Relaxed point defects in V3SiC2 (P63/mmc)

Each is one defect in a periodic cell, named by the atoms that it adds and removes. Nearby atoms may have rearranged, and its site needn't be the most stable one. Unless it was free, the lattice is the bulk crystal's, which may come from another functional.

One interstitial Co atom (C36CoSi18V54), relaxed in PBEsol with the lattice free:
109
Lattice="4.3578 7.5479 0 4.3578 -7.5479 0 0 0 -17.0147" pbc="T T T"
V 2.914 -5.036 -17.005
V 1.468 -2.514 -16.986
V 4.364 -2.513 -17
V 7.261 -2.514 -16.986
V 0.006 0 -17.005
V 2.917 -0.006 -17
V 5.811 -0.006 -17
V 1.457 2.512 -17.005
V 4.364 2.503 -16.986
C 4.364 -4.195 -15.789
C 2.916 -1.678 -15.78
C 5.813 -1.678 -15.78
C 1.46 0.835 -15.789
C 4.364 0.831 -15.78
C 7.269 0.835 -15.789
C 2.908 3.35 -15.782
C 5.821 3.35 -15.782
C 4.364 5.872 -15.782
V 4.364 -5.874 -14.71
V 2.914 -3.358 -14.699
V 5.814 -3.358 -14.699
V 1.46 -0.839 -14.699
V 4.364 -0.842 -14.688
V 7.268 -0.839 -14.699
V 2.91 1.672 -14.699
V 5.818 1.672 -14.699
V 4.364 4.19 -14.695
Si 2.917 -5.038 -12.773
Si 1.462 -2.517 -12.773
Si 4.364 -2.53 -12.773
Si 0.006 0.003 -12.773
Si 2.902 0.003 -12.773
Si 5.827 0.003 -12.773
Si 1.454 2.51 -12.773
Si 4.364 2.509 -12.773
Si 2.909 5.031 -12.773
V 4.364 -0.842 -10.859
V 4.364 4.19 -10.852
V 4.364 -5.874 -10.837
V 2.914 -3.358 -10.848
V 5.814 -3.358 -10.848
V 1.46 -0.839 -10.848
V 7.268 -0.839 -10.848
V 2.91 1.672 -10.848
V 5.818 1.672 -10.848
C 4.364 -4.195 -9.758
C 2.916 -1.678 -9.767
C 5.813 -1.678 -9.767
C 1.46 0.835 -9.758
C 4.364 0.831 -9.767
C 7.269 0.835 -9.758
C 2.908 3.35 -9.765
C 5.821 3.35 -9.765
C 4.364 5.872 -9.765
V 1.468 -2.514 -8.561
V 7.261 -2.514 -8.561
V 4.364 2.503 -8.561
V 2.914 -5.036 -8.542
V 4.364 -2.513 -8.547
V 0.006 0 -8.542
V 2.917 -0.006 -8.547
V 5.811 -0.006 -8.547
V 1.457 2.512 -8.542
C 4.364 4.19 -7.383
C 4.364 -5.874 -7.321
C 2.922 -3.356 -7.328
C 5.806 -3.356 -7.328
C 1.466 -0.833 -7.328
C 4.364 -0.842 -7.318
C 7.262 -0.833 -7.328
C 2.908 1.664 -7.328
C 5.82 1.664 -7.328
V 2.943 3.37 -6.3
V 5.785 3.37 -6.3
V 4.364 5.831 -6.3
V 4.364 -4.193 -6.24
V 2.913 -1.68 -6.233
V 5.816 -1.68 -6.233
V 1.462 0.834 -6.24
V 4.364 0.835 -6.233
V 7.267 0.834 -6.24
Co 4.364 -5.874 -4.266
Si 4.364 -2.487 -4.266
Si 2.94 -0.019 -4.266
Si 5.789 -0.019 -4.266
Si 4.364 2.547 -4.266
Si 1.812 2.717 -4.266
Si 6.917 2.717 -4.266
Si 2.941 5.012 -4.266
Si 5.788 5.012 -4.266
Si 4.364 7.138 -4.266
V 4.364 -4.193 -2.292
V 2.913 -1.68 -2.299
V 5.816 -1.68 -2.299
V 1.462 0.834 -2.292
V 4.364 0.835 -2.299
V 7.267 0.834 -2.292
V 2.943 3.37 -2.233
V 5.785 3.37 -2.233
V 4.364 5.831 -2.233
C 4.364 -5.874 -1.211
C 2.922 -3.356 -1.204
C 5.806 -3.356 -1.204
C 1.466 -0.833 -1.204
C 4.364 -0.842 -1.214
C 7.262 -0.833 -1.204
C 2.908 1.664 -1.204
C 5.82 1.664 -1.204
C 4.364 4.19 -1.149
